Relaxed structures from a DFT study of AlH2(N(CH3)3) adsorbed on Al-terminated Al3Ti(110)

They can include metastable forms and reference structures, such as a clean host or a free molecule. Learned potentials proposed many of the starting structures, and made any amorphous part.

A slab (Al67C3H11NTi18), relaxed in rev-vdW-DF2 with the first 48 atoms held:
100
Lattice="10.842 0 0 -2.7105 12.9145 0 0 0 27.5" pbc="T T F"
Al 1.355 2.152 6
Al 4.066 2.152 6
Al 6.776 2.152 6
Al 9.487 2.152 6
Al -1.355 6.457 6
Al 1.355 6.457 6
Al 4.066 6.457 6
Al 6.776 6.457 6
Al -1.355 10.762 6
Al 1.355 10.762 6
Al 4.066 10.762 6
Al 6.776 10.762 6
Al 0 0 7.355
Ti 2.711 0 7.355
Al 5.421 0 7.355
Ti 8.132 0 7.355
Ti 0 4.305 7.355
Al 2.71 4.305 7.355
Ti 5.421 4.305 7.355
Al 8.132 4.305 7.355
Al 0 8.61 7.355
Ti 2.711 8.61 7.355
Al 5.421 8.61 7.355
Ti 8.131 8.61 7.355
Al 1.355 2.152 8.71
Al 4.066 2.152 8.71
Al 6.776 2.152 8.71
Al 9.487 2.152 8.71
Al -1.355 6.457 8.71
Al 1.355 6.457 8.71
Al 4.066 6.457 8.71
Al 6.776 6.457 8.71
Al -1.355 10.762 8.71
Al 1.355 10.762 8.71
Al 4.066 10.762 8.71
Al 6.776 10.762 8.71
Ti 0 0 10.066
Al 2.711 0 10.066
Ti 5.421 0 10.066
Al 8.132 0 10.066
Al 0 4.305 10.066
Ti 2.71 4.305 10.066
Al 5.421 4.305 10.066
Ti 8.132 4.305 10.066
Ti 0 8.61 10.066
Al 2.711 8.61 10.066
Ti 5.421 8.61 10.066
Al 8.131 8.61 10.066
Al 1.351 2.152 11.411
Al 4.062 2.154 11.412
Al 6.77 2.152 11.413
Al 9.481 2.152 11.416
Al -1.349 6.456 11.376
Al 1.361 6.452 11.406
Al 4.069 6.457 11.388
Al 6.78 6.463 11.419
Al -1.349 10.764 11.378
Al 1.36 10.768 11.408
Al 4.067 10.763 11.387
Al 6.781 10.755 11.417
Ti 8.171 8.61 12.743
Ti 2.706 0.004 12.783
Ti -0.004 4.302 12.783
Ti 5.41 4.317 12.794
Ti 2.72 8.609 12.784
Ti 5.41 12.903 12.794
Al 0.035 8.612 12.903
Al 5.439 8.609 12.922
Al 5.411 0.016 12.957
Al 10.839 0 13
Al 2.7 4.29 12.954
Al 8.129 4.303 13.004
Al 4.027 6.449 14.025
Al -1.345 6.469 13.979
Al -1.343 10.753 13.981
Al 4.025 10.771 14.025
Al 6.775 2.148 14.069
Al 9.478 2.145 14.072
Al 1.346 2.158 14.067
Al 4.064 2.159 14.067
Al 1.344 6.458 14.054
Al 1.343 10.764 14.058
Al 6.731 6.423 14.164
Al 6.731 10.796 14.161
Al 7.68 8.613 15.33
H 6.699 7.212 15.816
H 6.696 10.014 15.813
H -0.616 7.455 16.706
H -0.655 9.85 16.717
H 8.8 6.517 17.248
N 8.536 8.622 17.238
H -2.113 10.734 17.264
C -1.447 7.425 17.424
C -1.489 9.846 17.434
H 6.84 7.696 18.109
H 6.808 9.482 18.112
C 7.446 8.6 18.249
H -1.044 7.406 18.451
H -1.088 9.87 18.462
H 7.88 8.606 19.263

A slab (Al67C3H11NTi18), relaxed in rev-vdW-DF2 with the first 48 atoms held:
100
Lattice="10.842 0 0 -2.7105 12.9145 0 0 0 27.5" pbc="T T F"
Al 1.355 2.152 6
Al 4.066 2.152 6
Al 6.776 2.152 6
Al 9.487 2.152 6
Al -1.355 6.457 6
Al 1.355 6.457 6
Al 4.066 6.457 6
Al 6.776 6.457 6
Al -1.355 10.762 6
Al 1.355 10.762 6
Al 4.066 10.762 6
Al 6.776 10.762 6
Al 0 0 7.355
Ti 2.711 0 7.355
Al 5.421 0 7.355
Ti 8.132 0 7.355
Ti 0 4.305 7.355
Al 2.71 4.305 7.355
Ti 5.421 4.305 7.355
Al 8.132 4.305 7.355
Al 0 8.61 7.355
Ti 2.711 8.61 7.355
Al 5.421 8.61 7.355
Ti 8.131 8.61 7.355
Al 1.355 2.152 8.71
Al 4.066 2.152 8.71
Al 6.776 2.152 8.71
Al 9.487 2.152 8.71
Al -1.355 6.457 8.71
Al 1.355 6.457 8.71
Al 4.066 6.457 8.71
Al 6.776 6.457 8.71
Al -1.355 10.762 8.71
Al 1.355 10.762 8.71
Al 4.066 10.762 8.71
Al 6.776 10.762 8.71
Ti 0 0 10.066
Al 2.711 0 10.066
Ti 5.421 0 10.066
Al 8.132 0 10.066
Al 0 4.305 10.066
Ti 2.71 4.305 10.066
Al 5.421 4.305 10.066
Ti 8.132 4.305 10.066
Ti 0 8.61 10.066
Al 2.711 8.61 10.066
Ti 5.421 8.61 10.066
Al 8.131 8.61 10.066
Al 4.062 2.147 11.418
Al 1.349 2.154 11.377
Al 6.774 2.152 11.387
Al 9.482 2.158 11.409
Al -1.351 6.458 11.411
Al 1.361 6.458 11.416
Al 4.071 6.458 11.413
Al 6.78 6.456 11.412
Al -1.362 10.76 11.378
Al 1.35 10.769 11.418
Al 4.063 10.761 11.389
Al 6.771 10.757 11.406
Ti 2.671 0.001 12.742
Ti 8.122 0 12.784
Ti 0.005 4.308 12.783
Ti 5.434 4.293 12.794
Ti 2.72 8.623 12.795
Ti 8.135 8.606 12.783
Al 5.403 0.002 12.92
Al 8.096 12.91 12.902
Al 2.714 4.307 13.003
Al 8.144 4.32 12.954
Al 0.003 8.611 13.002
Al 5.428 8.594 12.957
Al 1.347 2.139 13.979
Al 6.82 2.161 14.024
Al -1.37 10.77 13.981
Al 4.102 10.755 14.027
Al 9.502 2.149 14.058
Al -1.346 6.452 14.067
Al 1.364 6.465 14.072
Al 4.067 6.462 14.07
Al 6.778 6.451 14.067
Al 6.785 10.758 14.054
Al 4.119 2.188 14.158
Al 1.392 10.74 14.167
Al 3.151 0.017 15.334
H 4.176 1.382 15.81
H 1.407 11.522 15.821
H -2.337 12.296 16.57
H 0.945 1.707 16.764
H -1.196 11.032 17.12
N 2.258 0.102 17.226
C -1.572 12.045 17.318
H 2.551 2.197 17.387
C 1.737 1.468 17.489
H 0.944 11.673 18.086
H 4.117 0.481 18.167
H -2.018 12.078 18.327
C 0.571 12.69 18.253
H 1.319 1.518 18.509
H 0.124 12.764 19.259

A slab (Al67C3H11NTi18), relaxed in rev-vdW-DF2 with the first 48 atoms held:
100
Lattice="10.842 0 0 -2.7105 12.9145 0 0 0 27.5" pbc="T T F"
Al 1.355 2.152 6
Al 4.066 2.152 6
Al 6.776 2.152 6
Al 9.487 2.152 6
Al -1.355 6.457 6
Al 1.355 6.457 6
Al 4.066 6.457 6
Al 6.776 6.457 6
Al -1.355 10.762 6
Al 1.355 10.762 6
Al 4.066 10.762 6
Al 6.776 10.762 6
Al 0 0 7.355
Ti 2.711 0 7.355
Al 5.421 0 7.355
Ti 8.132 0 7.355
Ti 0 4.305 7.355
Al 2.71 4.305 7.355
Ti 5.421 4.305 7.355
Al 8.132 4.305 7.355
Al 0 8.61 7.355
Ti 2.711 8.61 7.355
Al 5.421 8.61 7.355
Ti 8.131 8.61 7.355
Al 1.355 2.152 8.71
Al 4.066 2.152 8.71
Al 6.776 2.152 8.71
Al 9.487 2.152 8.71
Al -1.355 6.457 8.71
Al 1.355 6.457 8.71
Al 4.066 6.457 8.71
Al 6.776 6.457 8.71
Al -1.355 10.762 8.71
Al 1.355 10.762 8.71
Al 4.066 10.762 8.71
Al 6.776 10.762 8.71
Ti 0 0 10.066
Al 2.711 0 10.066
Ti 5.421 0 10.066
Al 8.132 0 10.066
Al 0 4.305 10.066
Ti 2.71 4.305 10.066
Al 5.421 4.305 10.066
Ti 8.132 4.305 10.066
Ti 0 8.61 10.066
Al 2.711 8.61 10.066
Ti 5.421 8.61 10.066
Al 8.131 8.61 10.066
Al 4.072 2.147 11.405
Al 1.362 2.151 11.375
Al 6.78 2.152 11.389
Al 9.491 2.158 11.42
Al -1.351 6.451 11.416
Al 1.362 6.459 11.378
Al 4.07 6.463 11.41
Al 6.778 6.458 11.387
Al -1.361 10.762 11.416
Al 1.352 10.761 11.411
Al 4.062 10.764 11.412
Al 6.77 10.762 11.413
Ti 0.04 4.307 12.742
Ti 8.122 0.013 12.795
Ti 5.431 4.304 12.784
Ti 2.706 8.614 12.783
Ti 8.12 8.598 12.794
Ti -0.003 12.912 12.782
Al 2.746 4.305 12.902
Al 8.15 4.305 12.921
Al 10.84 -0.001 13.005
Al -0.004 8.61 13
Al 5.41 8.626 12.958
Al 2.702 12.9 12.954
Al 6.741 2.145 14.027
Al 1.368 2.163 13.978
Al 1.367 6.447 13.98
Al 6.733 6.466 14.024
Al 4.057 2.152 14.051
Al 4.052 6.457 14.061
Al -1.364 10.756 14.072
Al 1.346 10.768 14.067
Al 4.064 10.769 14.067
Al 6.775 10.759 14.069
Al 9.448 2.127 14.169
Al 9.436 6.492 14.157
Al -0.441 4.322 15.332
H 9.433 2.916 15.822
H 9.387 5.699 15.81
H 2.296 3.572 16.602
H 1.844 5.921 16.75
H 1.083 2.374 17.147
N 0.445 4.397 17.228
C 1.51 3.368 17.342
H 0.263 6.507 17.351
C 1.036 5.737 17.473
H 9.813 3.143 18.096
H 9.446 4.891 18.152
C -0.601 4.14 18.253
H 1.945 3.385 18.357
H 1.448 5.782 18.495
H -0.157 4.203 19.261

A slab (Al67C3H11NTi18), relaxed in rev-vdW-DF2 with the first 48 atoms held:
100
Lattice="10.842 0 0 -2.7105 12.9145 0 0 0 27.5" pbc="T T F"
Al 1.355 2.152 6
Al 4.066 2.152 6
Al 6.776 2.152 6
Al 9.487 2.152 6
Al -1.355 6.457 6
Al 1.355 6.457 6
Al 4.066 6.457 6
Al 6.776 6.457 6
Al -1.355 10.762 6
Al 1.355 10.762 6
Al 4.066 10.762 6
Al 6.776 10.762 6
Al 0 0 7.355
Ti 2.711 0 7.355
Al 5.421 0 7.355
Ti 8.132 0 7.355
Ti 0 4.305 7.355
Al 2.71 4.305 7.355
Ti 5.421 4.305 7.355
Al 8.132 4.305 7.355
Al 0 8.61 7.355
Ti 2.711 8.61 7.355
Al 5.421 8.61 7.355
Ti 8.131 8.61 7.355
Al 1.355 2.152 8.71
Al 4.066 2.152 8.71
Al 6.776 2.152 8.71
Al 9.487 2.152 8.71
Al -1.355 6.457 8.71
Al 1.355 6.457 8.71
Al 4.066 6.457 8.71
Al 6.776 6.457 8.71
Al -1.355 10.762 8.71
Al 1.355 10.762 8.71
Al 4.066 10.762 8.71
Al 6.776 10.762 8.71
Ti 0 0 10.066
Al 2.711 0 10.066
Ti 5.421 0 10.066
Al 8.132 0 10.066
Al 0 4.305 10.066
Ti 2.71 4.305 10.066
Al 5.421 4.305 10.066
Ti 8.132 4.305 10.066
Ti 0 8.61 10.066
Al 2.711 8.61 10.066
Ti 5.421 8.61 10.066
Al 8.131 8.61 10.066
Al 1.361 2.146 11.418
Al 4.073 2.154 11.378
Al 6.781 2.158 11.406
Al 9.489 2.153 11.389
Al 1.349 6.457 11.416
Al 4.061 6.456 11.411
Al 6.772 6.459 11.412
Al 9.481 6.457 11.413
Al -1.352 10.768 11.418
Al 1.361 10.761 11.376
Al 4.071 10.757 11.409
Al 6.779 10.762 11.387
Ti 2.751 -0.001 12.741
Ti 8.141 0 12.784
Ti -0.009 4.292 12.795
Ti 5.418 4.309 12.783
Ti 2.705 8.606 12.783
Ti 8.119 8.621 12.794
Al 5.456 0.005 12.901
Al -2.693 12.913 12.92
Al 2.708 4.303 13.002
Al 8.124 4.321 12.957
Al -0.004 8.607 13.003
Al 5.409 8.595 12.954
Al 4.081 2.145 13.981
Al 9.451 2.159 14.027
Al 1.364 10.776 13.979
Al 6.733 10.753 14.024
Al 6.768 2.156 14.054
Al 1.347 6.449 14.072
Al 4.056 6.462 14.067
Al 6.774 6.464 14.067
Al 9.485 6.452 14.07
Al 4.051 10.765 14.058
Al 1.318 2.175 14.167
Al -1.409 10.726 14.159
Al -0.44 12.899 15.333
H 1.305 1.393 15.82
H -1.465 11.534 15.81
H 5.051 0.617 16.564
H 1.767 11.208 16.763
H 3.913 1.885 17.113
N 0.457 12.815 17.224
C 4.288 0.871 17.313
H 0.162 10.72 17.388
C 0.977 11.448 17.489
H 1.772 1.246 18.083
H -1.401 12.438 18.169
C 2.146 0.23 18.253
H 4.735 0.839 18.321
H 1.395 11.4 18.508
H 2.594 0.158 19.258

A slab (Al67C3H11NTi18), relaxed in rev-vdW-DF2 with the first 48 atoms held:
100
Lattice="10.842 0 0 -2.7105 12.9145 0 0 0 27.5" pbc="T T F"
Al 1.355 2.152 6
Al 4.066 2.152 6
Al 6.776 2.152 6
Al 9.487 2.152 6
Al -1.355 6.457 6
Al 1.355 6.457 6
Al 4.066 6.457 6
Al 6.776 6.457 6
Al -1.355 10.762 6
Al 1.355 10.762 6
Al 4.066 10.762 6
Al 6.776 10.762 6
Al 0 0 7.355
Ti 2.711 0 7.355
Al 5.421 0 7.355
Ti 8.132 0 7.355
Ti 0 4.305 7.355
Al 2.71 4.305 7.355
Ti 5.421 4.305 7.355
Al 8.132 4.305 7.355
Al 0 8.61 7.355
Ti 2.711 8.61 7.355
Al 5.421 8.61 7.355
Ti 8.131 8.61 7.355
Al 1.355 2.152 8.71
Al 4.066 2.152 8.71
Al 6.776 2.152 8.71
Al 9.487 2.152 8.71
Al -1.355 6.457 8.71
Al 1.355 6.457 8.71
Al 4.066 6.457 8.71
Al 6.776 6.457 8.71
Al -1.355 10.762 8.71
Al 1.355 10.762 8.71
Al 4.066 10.762 8.71
Al 6.776 10.762 8.71
Ti 0 0 10.066
Al 2.711 0 10.066
Ti 5.421 0 10.066
Al 8.132 0 10.066
Al 0 4.305 10.066
Ti 2.71 4.305 10.066
Al 5.421 4.305 10.066
Ti 8.132 4.305 10.066
Ti 0 8.61 10.066
Al 2.711 8.61 10.066
Ti 5.421 8.61 10.066
Al 8.131 8.61 10.066
Al 1.351 2.151 11.411
Al 4.062 2.154 11.412
Al 6.771 2.152 11.413
Al 9.481 2.152 11.416
Al -1.349 6.456 11.376
Al 1.36 6.452 11.409
Al 4.068 6.457 11.387
Al 6.78 6.463 11.418
Al -1.348 10.764 11.378
Al 1.361 10.768 11.406
Al 4.069 10.763 11.389
Al 6.782 10.755 11.419
Ti 8.172 8.609 12.741
Ti 2.707 0.004 12.783
Ti -0.005 4.301 12.783
Ti 5.408 4.316 12.793
Ti 2.72 8.61 12.784
Ti 5.412 12.901 12.796
Al 0.035 8.614 12.901
Al 5.439 8.607 12.92
Al 5.413 0.016 12.957
Al 2.698 4.29 12.954
Al 8.127 4.302 13.003
Al 8.128 12.913 13.002
Al 4.022 6.448 14.024
Al -1.347 6.47 13.978
Al -1.34 10.755 13.981
Al 4.029 10.769 14.027
Al 6.775 2.147 14.07
Al 9.478 2.144 14.072
Al 1.346 2.157 14.067
Al 4.064 2.159 14.067
Al 1.34 6.461 14.058
Al 1.346 10.766 14.054
Al 6.723 6.421 14.159
Al 6.739 10.783 14.168
Al 7.692 8.592 15.333
H 6.666 7.225 15.807
H 6.725 9.998 15.821
H -0.364 9.2 16.564
H -0.956 6.882 16.761
H -1.492 10.477 17.111
N 8.588 8.499 17.223
C -1.126 9.461 17.312
H 8.277 6.406 17.388
C 9.098 7.128 17.487
H 7.205 9.857 18.085
H 6.726 8.138 18.167
C 7.568 8.836 18.252
H -0.68 9.428 18.321
H -1.325 7.077 18.507
H 8.016 8.757 19.256
